Crystal record: CoAl12 (Im-3)

The starting structure is a guess, made by putting other elements into another crystal's structure, and relaxing or resizing it with learned potentials.

Our DFT code relaxed the cell in r2SCAN, with our DFT code's soft PAW datasets, plane waves to 500 eV, Gaussian smearing of 0.1 eV. That geometry also served for the hybrid HSE06 (our DFT code). A copy was also relaxed with PBEsol (our DFT code).

Computing times, on virtual CPUs of a shared AMD EPYC server
Method | k-points | One run
r2SCAN (our DFT code) | 6×6×6 | 27 s on 1 CPU
r2SCAN (GPAW) | 6×6×6 | not given
PBEsol (our DFT code) | 6×6×6 | 20 s on 1 CPU
OFR2 (VASP) | 6×6×6 | not given
r2SCAN (our DFT code, second run) | 6×6×6 | 1.7 min on 1 CPU
HSE06 (our DFT code) | 6×6×6 | 55 s on 4 CPUs
PBEsol+DMFT (w2dynamics) | 6×6×6 | not given
One run is the wall time to compute the 13-atom cell from scratch, at fixed geometry with those k-points, plus any analysis of its bands, orbitals and charges, which differs between methods. DMFT's k-points and times are for primitive cells, which can have fewer atoms, and one run covers its bands and all the iterations of its loop.

The properties listed below are for a state with no moment on Co. HSE06 tends to make a metal's bands too wide and its moments too large, so a GGA is often nearer to measurement. The density of states is a broadened average over interpolated bands, and can be 20% or more from the value at the Fermi level itself.

The crystal is cubic (Im-3). Its primitive cell in extended XYZ format, in Å:
13
Lattice="-3.7082 3.7082 3.7082 3.7082 -3.7082 3.7082 3.7082 3.7082 -3.7082" pbc="T T T"
Al 5.153 1.389 0
Al -1.444 2.319 3.708
Al 1.444 2.319 3.708
Al 2.264 1.389 0
Al 2.319 3.708 -1.444
Al 1.389 0 5.153
Al 1.389 0 2.264
Al 2.319 3.708 1.444
Al 0 2.264 1.389
Al 3.708 1.444 2.319
Al 3.708 -1.444 2.319
Al 0 5.153 1.389
Co 0 0 0

Property | Method and value
Formation energy (eV/atom) | r2SCAN gives −0.058, PBEsol gives −0.080
Volume per atom (Å³) | r2SCAN gives 15.69, PBEsol gives 15.75
Bulk modulus (GPa) | PBEsol gives 94
Density of states within 0.4 eV of E_F (states/eV per atom) | r2SCAN gives 0.37, HSE06 gives 0.32, PBEsol gives 0.40
Highest phonon at Γ (cm⁻¹) | PBEsol gives 354

It has no band gap in r2SCAN, and the states at the Fermi level are mainly Al p and Co d. It has none in HSE06 either. The force field EAM disagrees on the bulk modulus, giving 66 GPa. Dynamical mean-field theory (PBEsol+DMFT in w2dynamics; U = 7.3 eV and J = 0.88 eV on Co d) describes the paramagnet at 600 K. Such results depend on U and J. The paramagnet is a Fermi liquid. It has a mass enhancement of 1.1 and no large unscreened d moment.

At 0 K, PBEsol finds no imaginary vibration at the zone centre.